Relaxed point defects in YN3Li6 (C2/m)

Each is one defect in a periodic cell, named by the atoms that it adds and removes. Nearby atoms may have rearranged, and its site needn't be the most stable one. Unless it was free, the lattice is the bulk crystal's, which may come from another functional.

One interstitial N atom (Li48N25Y8, charge -1), loosely relaxed in r2SCAN:
81
Lattice="7.8344 -5.3619 0.0978 6.3502 1.7873 7.5677 -1.4842 -7.1491 7.4699" pbc="T T T"
Li 1.184 -1.388 0.852
Y 6.175 -5.34 1.587
N 7.482 -7.081 2.17
N 7.509 -3.626 2.2
Li 3.768 -3.5 2.229
Li 8.643 -5.34 2.84
Li 2.675 -1.362 3.038
N 4.582 -5.32 3.25
N 4.639 -1.802 3.281
Li 6.051 -6.984 3.734
Li 5.983 -3.651 3.773
Li 8.279 -7.388 4.028
Li 8.257 -3.313 4.053
Li 3.867 -7.14 4.297
Li 3.727 -3.479 4.342
N 1.715 -3.623 4.469
N 9.692 -5.361 4.644
Li 3.865 -0.088 4.646
Li 5.342 -8.949 5.12
Li 5.405 -1.788 5.191
Li 2.541 -5.373 5.406
Li 5.215 -5.343 5.362
Li 10.366 -3.539 5.433
Li 2.523 -1.824 5.357
N 6.68 -7.179 5.581
N 6.723 -3.506 5.632
Y 7.933 -5.362 6.059
Y 7.89 -8.988 6.186
Y 7.927 -1.684 6.197
Li 5.131 -10.684 6.724
Li 5.177 -7.234 6.843
Li 5.176 -3.457 6.833
Li 5.173 0.029 6.807
Li 2.914 -7.14 6.891
N 3.879 -5.371 6.943
N 3.882 -1.764 6.937
N 3.899 -8.918 6.99
Li 10.679 -5.351 7.028
Li 2.886 -3.587 6.992
N 11.708 -3.553 7.002
Li 10.722 -1.753 7.11
N 0.87 -7.138 7.529
Li 1.902 -5.451 8.046
Li 1.909 -8.826 8.053
Li 9.774 -3.556 8.147
N 8.842 -8.945 8.244
Li 9.797 -7.144 8.184
N 8.781 -5.349 8.188
Li 7.533 -3.6 8.319
N 8.874 -1.759 8.252
Li 7.543 -11.082 8.427
Li 7.543 -7.105 8.377
N 1.066 -7.147 8.976
Y 4.781 -5.319 9.023
Y 4.774 -8.983 9.129
Y 4.715 -1.706 9.091
N 5.98 -7.144 9.55
N 6 -3.499 9.505
Li 10.13 -8.989 9.746
Li 7.483 -1.658 9.702
Li 7.532 -9.077 9.77
Li 2.754 -7.152 9.829
Li 9.971 -5.357 9.802
Li 7.401 -5.327 9.939
Li 9.053 -11.164 10.619
N 10.882 -7.19 10.727
N 3.183 -5.33 10.687
Li 8.917 -7.135 10.853
Li 8.916 -3.551 10.862
Li 4.389 -3.614 11.101
Li 4.525 -7.053 11.167
Li 6.724 -7.424 11.347
Li 6.64 -3.218 11.327
N 8.276 -5.363 11.769
Li 10.054 -8.984 11.867
N 8.071 -8.86 12.025
Li 3.756 -5.317 12.705
N 5.112 -3.518 12.893
N 5.121 -7.161 12.956
Li 8.926 -7.115 12.983
Y 6.426 -5.333 13.144

One interstitial N atom (Li48N25Y8, charge -3), loosely relaxed in r2SCAN:
81
Lattice="7.8344 -5.3619 0.0978 6.3502 1.7873 7.5677 -1.4842 -7.1491 7.4699" pbc="T T T"
Y 6.227 -5.458 1.619
N -0.319 -1.881 2.002
N 7.422 -3.66 2.066
Li 3.799 -3.596 2.14
Li 8.999 -5.437 2.205
N 4.511 -5.307 3.091
N 4.578 -1.862 3.07
Li 2.54 -1.953 3.209
Li 5.962 -3.523 3.559
Li 6.006 -7.389 3.685
Li 8.219 -3.826 3.846
Li 8.186 -6.881 3.93
N 9.612 -5.459 4.427
N 1.843 -3.583 4.368
Li 3.838 -3.642 4.381
Li 3.862 -0.363 4.448
Li 3.844 -6.864 4.482
Li 5.48 -5.362 5.029
Li 5.512 -1.836 5.164
Li 10.76 -3.916 5.331
Li 5.161 -8.81 5.4
Li 2.516 -5.294 5.396
N 6.844 -3.556 5.399
Li 2.506 -1.868 5.377
N 6.746 -7.036 5.474
Y 8.204 -1.806 5.842
Y 7.849 -8.946 5.909
Y 8.037 -5.349 6.103
N 4.114 -5.397 6.547
N 4.098 -1.667 6.546
Li 5.374 -3.665 6.667
Li 5.262 -0.073 6.708
Li 5.287 -6.921 6.772
Li 5.231 -10.783 6.907
Li 3.277 -3.555 6.855
N 3.885 -8.937 6.97
N 11.732 -3.557 7.049
Li 2.992 -6.997 7.052
Li 10.786 -5.488 7.148
Li 10.771 -1.783 7.216
N 8.108 -8.905 8.039
Li 2.011 -8.855 8.103
Li 9.838 -3.636 8.136
N 8.897 -1.801 8.061
N 1.151 -6.951 8.179
N 8.898 -5.467 8.23
Li 1.736 -4.845 8.159
Li 7.372 -10.659 8.263
Li 9.546 -7.594 8.251
Li 7.338 -7.164 8.261
Li 7.43 -0.422 8.266
Li 7.535 -3.283 8.372
N 3.104 -3.544 8.686
Y 4.464 -1.936 8.936
Y 4.824 -8.866 9.037
Y 4.435 -5.187 9.078
N 5.927 -7.002 9.591
Li 7.272 -5.318 9.606
N 6.029 -3.54 9.599
Li 2.295 -7.14 9.817
Li 7.411 -8.872 9.913
Li 10.081 -5.333 9.88
Li 7.006 -1.813 10.221
Li 10.148 -8.731 10.392
Li 9.002 -10.692 10.756
Li 8.829 -3.48 10.797
Li 8.933 -6.974 10.869
N 10.919 -6.932 11.1
N 3.056 -5.582 11.07
Li 4.519 -7.016 11.179
Li 4.453 -3.383 11.27
Li 6.734 -6.902 11.387
Li 6.65 -3.939 11.425
N 8.325 -8.875 11.724
N 8.121 -5.305 11.971
Li 10.163 -9.146 12.424
Li 3.982 -5.407 12.772
Li 9.148 -7.033 12.874
N 5.395 -7.177 13.046
N 5.198 -3.702 13.059
Y 6.577 -5.368 13.671

One interstitial N atom (Li48N25Y8, charge +2, atomic moments summing to 0.7 μB), loosely relaxed in r2SCAN:
81
Lattice="7.8344 -5.3619 0.0978 6.3502 1.7873 7.5677 -1.4842 -7.1491 7.4699" pbc="T T T"
Y 6.222 -5.334 1.608
N -0.361 -1.807 1.905
N 7.504 -3.523 2.077
Li 8.932 -5.377 2.19
Li 3.688 -3.589 2.154
N 4.55 -5.36 3.17
N 4.587 -1.784 3.222
Li 2.536 -1.891 3.276
Li 5.962 -7.256 3.627
Li 5.952 -3.415 3.656
Li 8.17 -6.959 3.855
Li 8.075 -3.856 3.905
Li 3.8 -7.079 4.334
N 1.859 -3.589 4.291
Li 3.836 -3.61 4.313
N 9.638 -5.348 4.365
Li 3.767 -0.269 4.619
Li 5.445 -5.356 5.065
Li 5.305 -8.834 5.345
Li 2.659 -5.342 5.411
Li 2.526 -1.911 5.399
Li 5.327 -1.871 5.387
N 6.708 -7.119 5.467
N 6.718 -3.588 5.494
Li 10.484 -3.553 5.478
Y 7.991 -8.934 5.902
Y 8.041 -1.786 5.924
Y 8.003 -5.375 6.058
Li 5.219 -7.041 6.738
Li 5.204 -10.685 6.806
Li 5.234 -3.697 6.755
N 3.897 -1.74 6.845
N 3.923 -8.91 6.886
Li 5.252 0 6.874
N 3.988 -5.345 6.984
Li 2.969 -3.564 7.01
N 11.774 -3.556 7.017
Li 2.986 -7.111 7.085
Li 10.797 -5.324 7.101
Li 10.778 -1.768 7.064
Li 1.951 -8.926 8.014
N 8.852 -8.896 8.019
Li 9.787 -7.098 8.026
Li 1.978 -5.303 8.041
N 1.084 -7.091 8.13
Li 9.802 -3.557 8.119
N 8.84 -1.777 8.08
N 8.853 -5.342 8.164
Li 7.512 -0.163 8.242
Li 7.544 -10.511 8.325
Li 7.562 -7.282 8.307
Li 7.558 -3.461 8.278
Y 4.731 -8.905 9.009
Y 4.727 -1.812 8.961
Y 4.853 -5.364 9.059
N 6.039 -3.567 9.548
N 6.062 -7.164 9.587
Li 9.843 -8.711 9.731
Li 7.518 -5.343 9.707
Li 10.132 -5.339 9.726
Li 2.087 -7.311 9.809
Li 7.313 -1.811 9.966
Li 7.215 -8.864 10.111
N 2.779 -4.978 10.306
N 10.945 -7.133 10.746
Li 8.645 -10.662 10.828
Li 8.915 -3.552 10.829
Li 8.902 -7.036 10.882
N 3.26 -5.885 10.984
Li 4.618 -3.218 11.177
Li 4.559 -7.397 11.266
Li 6.724 -6.85 11.428
Li 6.767 -3.789 11.391
N 8.267 -8.89 11.872
N 8.138 -5.332 11.937
Li 10.19 -8.657 12.014
Li 3.939 -5.388 12.95
Li 8.904 -7.039 13.009
N 5.188 -3.591 12.98
N 5.284 -7.11 13.087
Y 6.522 -5.314 13.613

One interstitial N atom (Li48N25Y8, charge -2, atomic moments summing to 0.7 μB), loosely relaxed in r2SCAN:
81
Lattice="7.8344 -5.3619 0.0978 6.3502 1.7873 7.5677 -1.4842 -7.1491 7.4699" pbc="T T T"
Y 6.204 -5.449 1.63
N -0.313 -1.869 2.009
N 7.429 -3.666 2.085
Li 3.786 -3.595 2.113
Li 8.952 -5.44 2.19
N 4.495 -5.32 3.135
N 4.579 -1.848 3.059
Li 2.537 -1.881 3.188
Li 5.955 -3.526 3.577
Li 6.01 -7.383 3.664
Li 8.179 -6.877 3.948
Li 8.176 -3.853 3.879
Li 3.837 -3.506 4.308
Li 3.811 -6.969 4.362
N 1.858 -3.538 4.417
Li 3.842 -0.269 4.439
N 9.579 -5.418 4.464
Li 5.413 -5.356 5.05
Li 5.48 -1.816 5.184
Li 5.165 -8.832 5.362
Li 2.592 -5.28 5.394
Li 10.634 -3.823 5.427
N 6.787 -3.567 5.421
Li 2.493 -1.776 5.357
N 6.676 -7.057 5.485
Y 7.85 -8.928 5.93
Y 8.155 -1.82 5.857
Y 7.973 -5.344 6.127
N 4.089 -1.627 6.563
N 4.065 -5.341 6.739
Li 5.332 -3.651 6.703
Li 5.234 -0.001 6.681
Li 5.219 -6.974 6.793
Li 3.21 -3.429 6.759
Li 5.249 -10.806 6.9
N 3.898 -8.894 6.954
Li 2.951 -7.005 7.081
Li 10.762 -5.471 7.144
N 11.738 -3.541 7.058
Li 10.777 -1.762 7.179
N 8.899 -1.789 8.04
Li 2.004 -8.861 8.099
N 8.169 -8.915 8.073
Li 1.807 -4.904 8.126
Li 9.832 -3.617 8.108
N 1.107 -6.995 8.168
N 8.894 -5.45 8.206
Li 7.417 -10.666 8.313
Li 9.586 -7.572 8.276
Li 7.361 -7.183 8.306
Li 7.458 -0.373 8.27
Li 7.568 -3.287 8.382
N 3.178 -3.568 8.612
Y 4.581 -1.896 8.897
Y 4.836 -8.904 9.027
Y 4.565 -5.194 9.15
N 5.94 -7.027 9.615
N 6.086 -3.516 9.623
Li 7.375 -5.325 9.659
Li 2.332 -7.131 9.751
Li 10.062 -5.364 9.813
Li 7.412 -8.912 9.951
Li 7.058 -1.787 10.244
Li 10.133 -9.026 10.32
Li 8.924 -10.849 10.846
Li 8.843 -3.462 10.82
Li 8.997 -7.14 10.889
N 10.975 -7.011 10.939
N 3.055 -5.562 10.984
Li 4.509 -7.085 11.172
Li 4.496 -3.295 11.233
Li 6.748 -6.888 11.395
Li 6.676 -3.91 11.445
N 8.338 -8.927 11.79
N 8.141 -5.325 11.977
Li 10.209 -9.175 12.383
Li 4.002 -5.398 12.691
Li 9.052 -7.051 12.946
N 5.382 -7.162 13.026
N 5.192 -3.679 13.026
Y 6.556 -5.371 13.658

One interstitial Li atom (Li49N24Y8, charge +1), loosely relaxed in r2SCAN:
81
Lattice="7.8344 -5.3619 0.0978 6.3502 1.7873 7.5677 -1.4842 -7.1491 7.4699" pbc="T T T"
Y 6.23 -5.363 1.618
N 7.495 -7.172 2.104
N 7.508 -3.566 2.127
Li 3.777 -3.573 2.177
Li 8.884 -5.354 2.473
N 4.525 -5.379 3.178
N 4.589 -1.796 3.187
Li 2.59 -1.753 3.256
Li 5.938 -7.183 3.687
Li 5.975 -3.539 3.699
Li 8.202 -7.191 3.962
Li 8.235 -3.537 3.976
Li 3.71 -7.114 4.308
Li 3.752 -3.611 4.312
N 1.754 -3.562 4.376
Li 3.797 0.016 4.413
N 9.651 -5.35 4.479
Li 5.269 -8.924 5.215
Li 5.291 -5.375 5.19
Li 5.28 -1.811 5.242
Li 2.556 -5.353 5.324
Li 2.572 -1.789 5.389
N 6.67 -7.158 5.537
Li 10.389 -3.568 5.514
N 6.682 -3.557 5.559
Y 7.952 -5.362 6.037
Y 7.915 -8.946 6.07
Y 7.934 -1.775 6.079
Li 5.132 -7.159 6.711
Li 5.124 -3.578 6.718
Li 5.195 -10.728 6.783
N 3.851 -5.369 6.842
Li 5.207 0.008 6.811
N 3.908 -8.93 6.931
Li 2.883 -3.579 6.935
N 3.906 -1.8 6.928
Li 2.923 -7.156 7.003
N 11.741 -3.572 7.039
Li 10.761 -5.365 7.076
Li 10.768 -1.786 7.09
Li 1.926 -5.357 8.039
Li 1.973 -8.937 8.1
Li 9.766 -7.154 8.14
N 8.778 -8.943 8.204
N 0.999 -7.148 8.186
N 8.802 -5.367 8.18
Li 9.769 -3.574 8.153
N 8.788 -1.781 8.212
Li 7.493 -7.16 8.335
Li 7.482 -3.574 8.312
Li 7.549 -10.725 8.407
Li 7.564 0.009 8.405
Y 4.687 -5.371 8.947
Y 4.78 -8.917 9.07
Y 4.762 -1.81 9.064
N 5.99 -3.66 9.641
Li 10.097 -8.923 9.748
Li 2.292 -7.159 9.706
N 5.994 -7.072 9.652
Li 10.156 -5.373 9.71
Li 7.456 -5.368 9.77
Li 7.433 -8.962 9.898
Li 7.429 -1.752 9.876
N 10.909 -7.151 10.747
N 3.145 -5.354 10.667
Li 8.893 -3.591 10.706
Li 8.966 -10.763 10.82
Li 8.921 -7.125 10.777
Li 4.435 -7.261 11.145
Li 4.407 -3.492 11.131
Li 5.757 -5.365 11.248
Li 6.807 -7.301 11.47
Li 6.78 -3.403 11.456
Li 10.113 -8.964 11.91
N 8.128 -8.943 11.95
N 8.039 -5.372 11.902
Li 3.808 -5.36 12.761
Li 8.944 -7.171 12.947
N 5.23 -7.084 12.967
N 5.222 -3.634 12.951
Y 6.513 -5.356 13.648

One interstitial Y atom (Li48N24Y9, charge +3), loosely relaxed in r2SCAN:
81
Lattice="7.8344 -5.3619 0.0978 6.3502 1.7873 7.5677 -1.4842 -7.1491 7.4699" pbc="T T T"
Li 1.201 -1.563 0.873
Y 6.224 -5.37 1.379
N 7.446 -7.131 2.084
Li 3.793 -3.543 2.144
N 7.605 -3.677 2.169
N 4.585 -5.373 3
Li 2.504 -1.722 3.144
Li 8.09 -5.571 3.169
N 4.586 -1.833 3.152
Li 5.899 -7.076 3.559
Li 5.998 -3.72 3.653
Li 8.059 -7.72 3.843
Li 8.2 -3.34 4.127
Li 3.775 -3.523 4.224
N 1.8 -3.6 4.334
Li 3.791 -0.034 4.332
N 9.615 -5.23 4.445
Li 5.252 -5.403 5.202
Li 5.272 -1.9 5.176
Li 5.447 -8.86 5.259
Li 2.659 -5.402 5.302
Li 2.583 -1.766 5.304
N 6.673 -7.23 5.43
N 6.736 -3.577 5.535
N 6.734 -10.652 5.637
Y 7.889 -5.457 5.997
Y 8.055 -8.903 6.087
Y 7.874 -1.682 6.097
Li 9.829 -3.741 6.162
Li 5.158 -0.009 6.643
Li 5.235 -7.165 6.799
Li 3.098 -3.558 6.803
Li 5.261 -3.631 6.779
N 11.715 -3.595 6.793
N 3.934 -1.807 6.845
N 3.926 -8.994 6.895
N 3.962 -5.374 6.871
Li 3.027 -7.198 6.953
Li 10.682 -1.818 7
Li 10.777 -5.455 7.077
Li 2.138 -5.32 7.74
Li 7.03 -10.468 7.884
Li 1.999 -9.005 8.001
N 1.202 -7.172 8.079
N 8.842 -5.404 8.089
N 8.861 -1.829 8.141
Li 9.793 -7.243 8.166
Li 7.509 -3.66 8.174
N 8.724 -9.105 8.318
Li 7.519 -7.136 8.358
Li 9.755 -3.596 8.427
Y 4.767 -1.806 8.997
Y 4.792 -9.03 9.054
Y 4.754 -5.375 9.066
Li 2.67 -7.363 9.547
N 6.055 -3.589 9.541
N 5.993 -7.188 9.563
Li 10.141 -5.43 9.707
Li 7.503 -1.903 9.66
Li 10.167 -8.943 9.797
Y 8.535 -11.14 9.854
Li 7.406 -5.285 9.859
Li 7.343 -8.756 10.001
N 2.966 -5.461 10.553
N 10.906 -7.151 10.674
Li 8.868 -7.066 10.773
Li 8.964 -3.603 10.802
Li 4.521 -7.265 11.15
Li 4.553 -3.471 11.187
Li 6.702 -7.003 11.444
Li 6.806 -3.519 11.405
Li 10.115 -8.482 11.946
Li 10.151 -5.489 11.89
N 8.16 -5.34 11.898
N 8.119 -8.868 12.006
Li 9.526 -10.476 12.187
Li 3.952 -5.398 12.631
Li 8.792 -7.104 13.009
N 5.231 -7.012 12.966
Y 6.546 -5.303 13.527
Li 11.343 -8.953 14.103

N in place of one Li atom (Li47N25Y8, charge +2), loosely relaxed in r2SCAN:
80
Lattice="7.8344 -5.3619 0.0978 6.3502 1.7873 7.5677 -1.4842 -7.1491 7.4699" pbc="T T T"
Y 6.122 -5.327 1.59
N 7.497 -3.584 2.04
N 7.403 -7.146 2.052
Li 8.848 -5.514 2.111
Li 3.685 -3.448 2.131
N 4.566 -1.805 3.235
N 4.649 -5.209 3.341
Li 2.548 -1.726 3.34
Li 5.885 -3.517 3.734
Li 6.051 -6.646 3.831
Li 8.075 -4.013 3.819
Li 8.231 -7.161 3.923
Li 3.979 -0.059 4.17
N 1.735 -3.483 4.279
Li 3.737 -3.534 4.283
N 9.606 -5.352 4.434
Li 3.847 -6.527 4.679
Li 5.262 -9.038 5.322
Li 5.392 -1.769 5.259
Li 2.422 -5.152 5.367
Li 5.317 -5.083 5.48
Li 10.538 -3.978 5.527
Li 2.661 -1.695 5.497
N 6.664 -7.112 5.559
N 6.741 -3.5 5.63
N 6.675 -0.045 5.722
Y 8.105 -1.747 5.817
Y 7.919 -8.917 5.994
Y 7.978 -5.356 6.108
Li 5.171 -7.171 6.795
Li 5.217 -10.717 6.896
N 3.889 -8.908 6.942
N 3.843 -5.382 6.859
Li 2.896 -7.138 6.955
N 11.665 -3.554 7.034
Li 5.22 -3.334 7.003
Li 5.173 -0.206 7.025
Li 2.935 -3.58 7.057
Li 10.761 -1.771 7.081
N 3.855 -1.793 7.207
Li 10.739 -5.39 7.424
Li 1.869 -8.933 7.882
Li 1.907 -5.407 7.903
N 0.976 -7.149 8.03
N 8.778 -1.773 8
N 8.807 -9.022 8.093
Li 9.678 -3.582 8.115
Li 7.385 -3.304 8.105
Li 7.391 -0.128 8.072
Li 9.701 -7.232 8.157
N 8.802 -5.408 8.214
Li 7.522 -10.728 8.251
Li 7.509 -7.123 8.317
Y 4.678 -5.392 8.981
Y 4.736 -8.927 9.098
Y 4.56 -1.764 9.341
Li 2.334 -7.281 9.518
N 6.01 -7.114 9.547
N 5.913 -3.534 9.478
Li 7.306 -5.115 9.576
Li 9.976 -9.207 9.741
Li 7.44 -8.89 9.729
Li 7.354 -1.701 9.817
Li 9.45 -5.812 10.191
Li 8.897 -11.096 10.647
N 3.061 -5.446 10.654
Li 9.016 -3.548 10.722
N 9.131 -7.743 10.906
N 10.47 -7.576 11.008
Li 7.303 -6.834 11.059
Li 4.771 -7.073 11.236
Li 4.54 -3.986 11.229
Li 6.79 -3.504 11.331
N 8.483 -8.601 11.712
N 8.21 -5.131 11.904
Li 10.311 -9.349 12.135
Li 9.203 -6.886 12.752
N 5.158 -3.597 13.014
Li 3.848 -5.562 13.057
Y 6.515 -5.355 13.46

N in place of one Li atom (Li47N25Y8, charge -2), loosely relaxed in r2SCAN:
80
Lattice="7.8344 -5.3619 0.0978 6.3502 1.7873 7.5677 -1.4842 -7.1491 7.4699" pbc="T T T"
Y 6.152 -5.392 1.69
N 7.494 -3.61 1.974
N 7.459 -7.178 2.146
Li 3.839 -3.505 2.17
Li 8.856 -5.263 2.45
Li 2.537 -1.876 3.185
N 4.524 -1.815 3.269
N 4.6 -5.214 3.355
Li 5.968 -7.173 3.811
Li 6.004 -3.654 3.771
Li 8.431 -3.304 3.834
Li 8.258 -7.11 3.947
Li 3.867 -0.037 4.245
Li 3.844 -6.931 4.283
N 9.677 -5.361 4.335
N 1.767 -3.51 4.338
Li 3.806 -3.532 4.318
Li 5.365 -1.76 5.217
Li 2.617 -5.26 5.295
Li 2.672 -1.731 5.315
Li 5.119 -8.908 5.385
Li 5.301 -5.313 5.38
Li 10.618 -3.647 5.437
N 6.698 -7.043 5.618
N 6.644 -3.532 5.609
N 6.682 -0.031 5.655
Y 8.018 -5.255 5.94
Y 7.92 -8.898 5.996
Y 7.906 -1.785 6.273
Li 5.129 -3.492 6.846
Li 2.985 -7.166 6.935
N 3.837 -5.315 6.941
Li 5.174 -0.062 6.902
Li 5.221 -10.711 7.007
Li 5.252 -7.103 6.977
Li 2.887 -3.537 6.995
N 3.87 -1.755 6.995
N 3.987 -8.877 7.104
N 11.741 -3.6 7.148
Li 10.782 -5.31 7.208
Li 1.986 -8.986 7.901
Li 9.754 -7.08 7.852
Li 1.876 -5.313 7.887
Li 7.378 -11.019 8.006
N 8.87 -8.834 7.993
N 1.001 -7.166 8.016
N 8.809 -5.319 8.094
Li 9.792 -3.506 8.088
Li 7.506 -6.974 8.273
Li 7.492 -3.68 8.416
N 8.737 -1.774 8.372
Li 7.512 0.096 8.378
Y 4.578 -5.296 9.118
Y 4.738 -8.893 9.194
Y 4.626 -1.789 9.2
Li 7.476 -9.152 9.377
N 5.93 -7.021 9.499
Li 2.232 -7.319 9.598
N 5.936 -3.566 9.646
Li 9.588 -8.314 9.803
Li 9.599 -5.693 9.921
Li 7.325 -1.753 9.861
Li 7.187 -5.372 10.023
Li 9.135 -10.755 10.586
Li 8.993 -3.458 10.663
N 3.197 -5.462 10.913
N 10.908 -7.067 10.955
N 8.284 -8.992 11.053
Li 6.997 -7.536 11.109
Li 4.621 -6.944 11.272
Li 4.55 -3.677 11.363
Li 6.867 -3.508 11.42
Li 10.128 -9.041 11.677
N 8.207 -5.16 11.753
Li 9.054 -7.122 12.092
N 8.316 -8.978 12.567
Li 3.836 -5.381 12.95
N 5.292 -3.681 13.208
Y 6.622 -5.46 13.378
Li 9.364 -8.852 14.233

N in place of one Li atom (Li47N25Y8, charge -4), loosely relaxed in r2SCAN:
80
Lattice="7.8344 -5.3619 0.0978 6.3502 1.7873 7.5677 -1.4842 -7.1491 7.4699" pbc="T T T"
Li 1.307 -1.788 0.925
Y 6.304 -5.395 1.556
N -0.263 -1.777 2.003
N 7.535 -3.578 2.103
Li 3.776 -3.592 2.203
Li 8.911 -5.322 2.493
N 4.628 -5.245 3.075
Li 2.556 -1.809 3.149
N 4.549 -1.826 3.212
Li 5.864 -7.19 3.647
Li 2.759 -5.478 3.575
Li 5.957 -3.707 3.637
Li 8.222 -7.198 3.926
Li 8.225 -3.39 3.967
Li 3.796 -0.093 4.245
Li 3.812 -3.509 4.326
N 9.653 -5.471 4.396
N 1.796 -3.506 4.388
Li 5.383 -1.858 5.11
Li 5.182 -5.516 5.199
Li 5.285 -8.85 5.282
Li 2.622 -1.784 5.308
N 6.573 -3.603 5.45
N 6.646 -7.111 5.499
Li 10.403 -3.788 5.608
Li 2.469 -5.114 5.687
Y 7.937 -5.332 5.898
Y 7.918 -8.867 6.05
Y 7.823 -1.933 6.317
Li 2.983 -7.144 6.598
Li 5.241 0.009 6.63
Li 5.108 -10.706 6.738
Li 5.141 -3.651 6.689
N 3.875 -8.983 6.871
N 3.964 -1.784 6.867
Li 5.338 -7.085 7.026
N 3.979 -5.286 7.013
N 11.879 -3.629 6.998
Li 10.859 -5.374 7.14
Li 3.002 -3.541 7.129
Li 9.678 -7.136 7.779
Li 1.995 -8.932 7.891
N 8.982 -5.268 7.876
N 9 -9.043 7.981
Li 2.061 -5.421 8.141
N 0.908 -7.18 8.214
Li 9.916 -3.529 8.217
Li 7.63 -10.716 8.428
N 8.802 -1.757 8.36
Li 7.711 -3.839 8.605
Li 7.664 -6.457 8.853
Y 4.657 -9.025 9.014
Y 4.939 -1.801 9.02
Y 4.741 -5.311 9.14
Li 7.655 -8.515 9.302
N 5.819 -7.213 9.299
Li 2.292 -7.203 9.627
Li 9.907 -8.251 9.699
Li 9.866 -5.8 9.655
N 6.153 -3.613 9.722
Li 7.523 -1.908 9.964
N 8.502 -7.14 10.541
N 11.325 -7.131 10.735
N 3.103 -5.603 10.671
Li 7.353 -5.65 10.848
Li 9.014 -10.674 10.943
Li 6.749 -7.92 11.122
Li 4.513 -7.119 11.132
Li 4.499 -3.383 11.218
Li 6.828 -3.494 11.589
Li 9.607 -8.41 11.697
Li 9.722 -6.049 11.682
N 8.031 -9.344 12.475
Li 8.122 -7.13 12.513
N 8.133 -4.946 12.495
Li 3.656 -5.2 12.569
N 5.373 -7.24 12.923
N 12.999 -8.865 13.157
Y 6.341 -5.316 13.685
Li 9.2 -8.951 14.197

N in place of one Li atom (Li47N25Y8, charge +1, atomic moments summing to 0.7 μB), loosely relaxed in r2SCAN:
80
Lattice="7.8344 -5.3619 0.0978 6.3502 1.7873 7.5677 -1.4842 -7.1491 7.4699" pbc="T T T"
Y 6.129 -5.35 1.594
N 7.485 -3.593 2.027
N 7.385 -7.154 2.119
Li 3.725 -3.474 2.13
Li 8.823 -5.42 2.303
N 4.542 -1.81 3.233
N 4.662 -5.206 3.345
Li 2.547 -1.723 3.301
Li 5.89 -3.602 3.73
Li 8.148 -3.688 3.841
Li 8.254 -7.196 3.946
Li 6.108 -6.597 3.866
Li 3.704 -3.567 4.235
Li 3.934 -0.014 4.179
N 1.716 -3.436 4.34
N 9.636 -5.297 4.384
Li 3.843 -6.65 4.539
Li 5.457 -1.753 5.078
Li 2.474 -5.187 5.242
Li 5.207 -9.107 5.3
Li 5.281 -5.09 5.513
Li 10.509 -3.808 5.477
Li 2.687 -1.713 5.468
N 6.697 -7.05 5.618
N 6.731 -3.474 5.594
N 6.655 -0.003 5.706
Y 7.893 -8.915 6.012
Y 8.014 -5.301 6.039
Y 8.046 -1.706 5.998
Li 5.125 -7.194 6.743
N 3.802 -5.417 6.832
Li 2.895 -7.175 6.946
Li 5.236 -10.668 6.971
N 3.929 -8.89 6.997
Li 2.919 -3.598 6.994
Li 5.265 -3.208 7.003
Li 5.167 -0.273 7.011
N 11.628 -3.57 7.062
N 3.815 -1.789 7.268
Li 10.727 -5.37 7.417
Li 1.904 -8.953 7.948
Li 1.912 -5.421 7.852
N 8.835 -9.041 8.03
N 0.95 -7.173 8.024
Li 9.667 -7.222 8.077
Li 9.732 -3.536 8.051
N 8.758 -1.784 8.134
Li 7.38 -6.943 8.18
N 8.745 -5.348 8.225
Li 7.415 0.03 8.197
Li 7.527 -10.768 8.261
Li 7.458 -3.493 8.262
Y 4.677 -5.371 8.924
Y 4.762 -8.888 9.152
Y 4.51 -1.769 9.415
Li 2.311 -7.239 9.53
N 5.893 -3.532 9.528
Li 7.604 -8.735 9.583
N 6.032 -7.067 9.573
Li 10.047 -9.112 9.658
Li 7.218 -5.226 9.817
Li 7.357 -1.698 9.769
Li 9.286 -6.108 10.199
Li 9.132 -3.794 10.453
Li 8.937 -10.965 10.643
N 3.103 -5.46 10.592
N 9.033 -8.056 10.956
N 10.408 -7.599 11.042
Li 7.246 -7.041 11.186
Li 4.721 -6.924 11.22
Li 4.638 -4.044 11.221
Li 6.884 -3.417 11.319
N 8.179 -5.182 11.811
Li 10.369 -9.341 11.992
N 8.443 -8.745 12.055
Li 9.22 -6.976 12.705
N 5.135 -3.619 13.039
Li 3.838 -5.525 13.154
Y 6.535 -5.351 13.43
Li 9.316 -8.88 14.402
